Relaxed crystal structures

NiVO4 (Cmcm), relaxed in r2SCAN+U:
{"group": "Cmcm", "cell": {"a": 5.523, "b": 8.096, "c": 5.991}, "sites": [["Ni", "4a", 0, 0, 0], ["V", "4c", 0, 0.3547, 0.25], ["O", "8f", 0, 0.2338, 0.0262], ["O", "8g", 0.2652, 0.4804, 0.25]]}

AgVO4 (C2/c), relaxed in r2SCAN+U:
{"group": "C2/c", "cell": {"a": 5.78, "b": 8.31, "c": 7.262, "beta": 100.61}, "sites": [["Ag", "4a", 0, 0, 0], ["V", "4e", 0, 0.3459, 0.25], ["O", "8f", 1.0029, 0.2334, 0.0572], ["O", "8f", 0.2492, 0.468, 0.2773]]}

NiGa3V4O16 (P-1), relaxed in r2SCAN+U:
{"group": "P-1", "cell": {"a": 5.562, "b": 8.164, "c": 6.02, "alpha": 90.48, "beta": 91.13, "gamma": 89.82}, "sites": [["Ni", "1a", 0, 0, 0], ["Ga", "1b", 0, 0, 0.5], ["Ga", "1e", 0.5, 0.5, 0], ["Ga", "1h", 0.5, 0.5, 0.5], ["V", "2i", 0.0003, 0.3544, 0.2479], ["V", "2i", 0.4944, 0.8585, 0.2509], ["O", "2i", -0.0018, 0.228, 0.0286], ["O", "2i", 0.0038, 0.2405, 0.4714], ["O", "2i", 0.5023, 0.7376, 0.0293], ["O", "2i", 0.4949, 0.7371, 0.47], ["O", "2i", 0.2643, 0.4782, 0.2471], ["O", "2i", 0.735, 0.4782, 0.2502], ["O", "2i", 0.7528, 0.9814, 0.2629], ["O", "2i", 0.2217, 0.9805, 0.2456]]}

CuGa3V4O16 (P2/m), relaxed in r2SCAN+U:
{"group": "P2/m", "cell": {"a": 6.002, "b": 5.568, "c": 8.201, "beta": 90.06}, "sites": [["Cu", "1a", 0, 0, 0], ["Ga", "1d", 0.5, 0, 0], ["Ga", "1f", 0, 0.5, 0.5], ["Ga", "1h", 0.5, 0.5, 0.5], ["V", "2m", 0.2484, 0, 0.3565], ["V", "2n", 0.2485, 0.5, 0.8581], ["O", "2m", 0.0269, 0, 0.2366], ["O", "2m", 0.4701, 0, 0.2378], ["O", "2n", 0.0274, 0.5, 0.738], ["O", "2n", 0.4691, 0.5, 0.7379], ["O", "4o", 0.2495, 0.2659, 0.4792], ["O", "4o", 0.2517, 0.2344, 0.9807]]}

NiIn3V4O16 (P-1), relaxed in r2SCAN+U:
{"group": "P-1", "cell": {"a": 5.696, "b": 8.403, "c": 6.497, "alpha": 91.02, "beta": 91.27, "gamma": 89.56}, "sites": [["Ni", "1a", 0, 0, 0], ["In", "1b", 0, 0, 0.5], ["In", "1e", 0.5, 0.5, 0], ["In", "1h", 0.5, 0.5, 0.5], ["V", "2i", 0.0014, 0.3488, 0.2474], ["V", "2i", 0.4933, 0.8662, 0.2382], ["O", "2i", -0.0033, 0.2208, 0.0454], ["O", "2i", 0.0093, 0.2513, 0.4651], ["O", "2i", 0.5027, 0.7505, 0.0299], ["O", "2i", 0.4906, 0.7518, 0.4457], ["O", "2i", 0.2524, 0.4711, 0.2446], ["O", "2i", 0.7471, 0.4709, 0.2508], ["O", "2i", 0.7483, 0.981, 0.2463], ["O", "2i", 0.222, 0.9785, 0.2282]]}

NiAl3V4O16 (P-1), relaxed in r2SCAN+U:
{"group": "P-1", "cell": {"a": 5.501, "b": 8.083, "c": 5.864, "alpha": 90.39, "beta": 91.07, "gamma": 89.9}, "sites": [["Ni", "1a", 0, 0, 0], ["Al", "1b", 0, 0, 0.5], ["Al", "1e", 0.5, 0.5, 0], ["Al", "1h", 0.5, 0.5, 0.5], ["V", "2i", 0.0001, 0.3567, 0.2479], ["V", "2i", 0.4942, 0.8558, 0.2537], ["O", "2i", 0.9984, 0.2319, 0.0215], ["O", "2i", 0.0025, 0.2344, 0.4703], ["O", "2i", 0.5023, 0.7323, 0.0281], ["O", "2i", 0.4957, 0.7305, 0.4747], ["O", "2i", 0.2704, 0.4798, 0.2476], ["O", "2i", 0.729, 0.4798, 0.2507], ["O", "2i", 0.7544, 0.9811, 0.2704], ["O", "2i", 0.2198, 0.9811, 0.2521]]}

CaNiVO5 (C2/c), relaxed in r2SCAN+U:
{"group": "C2/c", "cell": {"a": 6.71, "b": 8.903, "c": 6.879, "beta": 112.66}, "sites": [["Ca", "4e", 0, 0.1714, 0.25], ["Ni", "4b", 0.5, 0, 0.5], ["V", "4e", 0, 0.1821, 0.75], ["O", "4e", 0.5, 0.0711, 0.75], ["O", "8f", 0.1817, 0.0643, 0.9242], ["O", "8f", 0.3856, 0.2096, 0.387]]}

NiAl3V4O16 (P-1), relaxed in r2SCANh:
{"group": "P-1", "cell": {"a": 5.482, "b": 8.051, "c": 5.845, "alpha": 90.38, "beta": 91.1, "gamma": 89.86}, "sites": [["Ni", "1a", 0, 0, 0], ["Al", "1b", 0, 0, 0.5], ["Al", "1e", 0.5, 0.5, 0], ["Al", "1h", 0.5, 0.5, 0.5], ["V", "2i", 0.0002, 0.3562, 0.248], ["V", "2i", 0.4939, 0.8561, 0.2532], ["O", "2i", 0.9987, 0.2306, 0.0233], ["O", "2i", 0.0025, 0.2351, 0.4705], ["O", "2i", 0.5023, 0.7328, 0.0285], ["O", "2i", 0.4954, 0.7312, 0.4737], ["O", "2i", 0.2701, 0.4794, 0.2475], ["O", "2i", 0.7293, 0.4793, 0.2506], ["O", "2i", 0.7541, 0.981, 0.2697], ["O", "2i", 0.2185, 0.9806, 0.2506]]}

NiAl3V4O16 (P1), relaxed in r2SCAN+U:
{"group": "P1", "cell": {"a": 13.099, "b": 7.757, "c": 9.081, "alpha": 95.49, "beta": 107.08, "gamma": 101.39}, "sites": [["Ni", "1a", 0.3743, 0.7052, 0.409], ["Ni", "1a", 0.8744, 0.7048, 0.4091], ["Ni", "1a", 0.1268, 0.2971, 0.5889], ["Al", "1a", 0.6281, 0.3029, 0.5925], ["Al", "1a", 0.2278, 0.8796, 0.2081], ["Al", "1a", 0.7282, 0.8793, 0.2076], ["Al", "1a", 0.2741, 0.1204, 0.7897], ["Al", "1a", 0.7708, 0.1199, 0.79], ["Al", "1a", 0.4822, 0.3077, 0.009], ["Al", "1a", 0.9815, 0.3089, 0.0075], ["Al", "1a", 0.0181, 0.693, 0.9894], ["Al", "1a", 0.5173, 0.6915, 0.9903], ["V", "1a", 0.0019, 0.994, 0.2562], ["V", "1a", 0.5025, 0.9943, 0.2585], ["V", "1a", 0.5004, 0.0062, 0.7458], ["V", "1a", 0.9998, 0.011, 0.7443], ["V", "1a", 0.0972, 0.5945, 0.3447], ["V", "1a", 0.5973, 0.5987, 0.3433], ["V", "1a", 0.4044, 0.4059, 0.6535], ["V", "1a", 0.9015, 0.4072, 0.6537], ["V", "1a", 0.2568, 0.2959, 0.1217], ["V", "1a", 0.7578, 0.2963, 0.1239], ["V", "1a", 0.2418, 0.7023, 0.874], ["V", "1a", 0.7421, 0.701, 0.874], ["O", "1a", 0.3192, 0.4808, 0.2482], ["O", "1a", 0.8213, 0.4806, 0.251], ["O", "1a", 0.1789, 0.5168, 0.7456], ["O", "1a", 0.681, 0.5128, 0.7448], ["O", "1a", 0.1319, 0.4244, 0.4307], ["O", "1a", 0.6306, 0.4316, 0.4315], ["O", "1a", 0.3686, 0.5737, 0.5651], ["O", "1a", 0.8681, 0.578, 0.5676], ["O", "1a", 0.0246, 0.6946, 0.4322], ["O", "1a", 0.5242, 0.7002, 0.4297], ["O", "1a", 0.4825, 0.3103, 0.5725], ["O", "1a", 0.9731, 0.3064, 0.5668], ["O", "1a", 0.081, 0.0843, 0.434], ["O", "1a", 0.581, 0.0952, 0.4337], ["O", "1a", 0.4203, 0.9197, 0.5687], ["O", "1a", 0.9213, 0.9214, 0.5677], ["O", "1a", 0.2234, 0.7445, 0.3617], ["O", "1a", 0.7248, 0.7467, 0.3622], ["O", "1a", 0.2799, 0.2542, 0.636], ["O", "1a", 0.7732, 0.2615, 0.6383], ["O", "1a", 0.374, 0.8586, 0.2623], ["O", "1a", 0.8745, 0.8567, 0.2608], ["O", "1a", 0.128, 0.1453, 0.7371], ["O", "1a", 0.6259, 0.1395, 0.7372], ["O", "1a", 0.2607, 0.1119, 0.2129], ["O", "1a", 0.7619, 0.1114, 0.2138], ["O", "1a", 0.2386, 0.8874, 0.7849], ["O", "1a", 0.74, 0.8851, 0.785], ["O", "1a", 0.0753, 0.8683, 0.1702], ["O", "1a", 0.576, 0.8682, 0.1716], ["O", "1a", 0.4259, 0.131, 0.8315], ["O", "1a", 0.9233, 0.1335, 0.8274], ["O", "1a", 0.1759, 0.7263, 0.023], ["O", "1a", 0.6771, 0.7249, 0.0232], ["O", "1a", 0.3241, 0.2737, 0.9747], ["O", "1a", 0.8238, 0.2735, 0.9753], ["O", "1a", 0.1242, 0.294, 0.0306], ["O", "1a", 0.6257, 0.296, 0.0346], ["O", "1a", 0.3734, 0.7035, 0.9659], ["O", "1a", 0.8738, 0.7035, 0.9654], ["O", "1a", 0.4745, 0.15, 0.1519], ["O", "1a", 0.9754, 0.1531, 0.1528], ["O", "1a", 0.0249, 0.8501, 0.8473], ["O", "1a", 0.5248, 0.8433, 0.8467], ["O", "1a", 0.0244, 0.5236, 0.143], ["O", "1a", 0.5241, 0.5237, 0.1418], ["O", "1a", 0.4755, 0.477, 0.8553], ["O", "1a", 0.9755, 0.4783, 0.8555]]}

NiAl3V4O16 (P-1), relaxed in r2SCAN+U:
{"group": "P-1", "cell": {"a": 4.882, "b": 4.894, "c": 11.74, "alpha": 91, "beta": 90.3, "gamma": 111.5}, "sites": [["Ni", "1a", 0, 0, 0], ["Al", "2i", -0.0112, -0.0177, 0.2519], ["Al", "1b", 0, 0, 0.5], ["V", "2i", 0.6341, 0.3405, 0.1265], ["V", "2i", 0.3525, 0.6346, 0.3758], ["O", "2i", 0.7696, 0.2298, 0.0118], ["O", "2i", 0.7588, 0.2178, 0.237], ["O", "2i", 0.2255, 0.7544, 0.2646], ["O", "2i", 0.2318, 0.765, 0.487], ["O", "2i", 0.7674, 0.7249, 0.134], ["O", "2i", 0.2349, 0.1929, 0.129], ["O", "2i", 0.7471, 0.7846, 0.3771], ["O", "2i", 0.2044, 0.2407, 0.3752]]}
